Relaxed crystal structures

Pd3Pb2Te (Cmcm), relaxed in r2SCAN:
{"group": "Cmcm", "cell": {"a": 12.532, "b": 7.281, "c": 5.771}, "sites": [["Pd", "4a", 0, 0, 0], ["Pd", "8e", 0.3437, 0, 0], ["Pb", "8g", 0.1738, 0.1619, 0.25], ["Te", "4c", 0, 0.6847, 0.25]]}

Pd3Pb2Se2 (R-3m), relaxed in r2SCAN:
{"group": "R-3m", "cell": {"a": 6.004, "c": 14.618}, "sites": [["Pd", "9d", 0.5, 0, 0.5], ["Pb", "3a", 0, 0, 0], ["Pb", "3b", 0, 0, 0.5], ["Se", "6c", 0, 0, 0.2863]]}

Pd3Pb2Te2 (R-3m), relaxed in r2SCAN:
{"group": "R-3m", "cell": {"a": 6.026, "c": 15.809}, "sites": [["Pd", "9d", 0.5, 0, 0.5], ["Pb", "3a", 0, 0, 0], ["Pb", "3b", 0, 0, 0.5], ["Te", "6c", 0, 0, 0.2902]]}

KPd3Pb2 (P6/mmm), relaxed in r2SCAN:
{"group": "P6/mmm", "cell": {"a": 6.173, "c": 4.212}, "sites": [["K", "1a", 0, 0, 0], ["Pb", "2c", "1/3", "2/3", 0], ["Pd", "3g", 0.5, 0, 0.5]]}

RbPd3Pb2 (P6/mmm), relaxed in r2SCAN:
{"group": "P6/mmm", "cell": {"a": 6.31, "c": 4.159}, "sites": [["Rb", "1a", 0, 0, 0], ["Pb", "2c", "1/3", "2/3", 0], ["Pd", "3g", 0.5, 0, 0.5]]}

BaPd3Pb2 (P6/mmm), relaxed in r2SCAN:
{"group": "P6/mmm", "cell": {"a": 6.238, "c": 4.281}, "sites": [["Ba", "1a", 0, 0, 0], ["Pb", "2c", "1/3", "2/3", 0], ["Pd", "3g", 0.5, 0, 0.5]]}

LaPd3Pb2 (P6/mmm), relaxed in r2SCAN:
{"group": "P6/mmm", "cell": {"a": 5.991, "c": 4.357}, "sites": [["La", "1a", 0, 0, 0], ["Pb", "2c", "1/3", "2/3", 0], ["Pd", "3g", 0.5, 0, 0.5]]}

BaPd3Pb2 (P6mm), relaxed in r2SCAN:
{"group": "P6mm", "cell": {"a": 6.122, "c": 4.431}, "sites": [["Ba", "1a", 0, 0, 0.335], ["Pb", "2b", "1/3", "2/3", 0.0789], ["Pd", "3c", 0.5, 0, 0.5926]]}

BaPd3Pb2 (Pmmn), relaxed in r2SCAN:
{"group": "Pmmn", "origin": 2, "cell": {"a": 6.178, "b": 10.611, "c": 4.398}, "sites": [["Ba", "2a", 0.25, 0.25, 0.2621], ["Pd", "2b", 0.25, 0.75, 0.0038], ["Pd", "4c", 0, 0, 0], ["Pb", "4e", 0.25, 0.583, 0.4995]]}
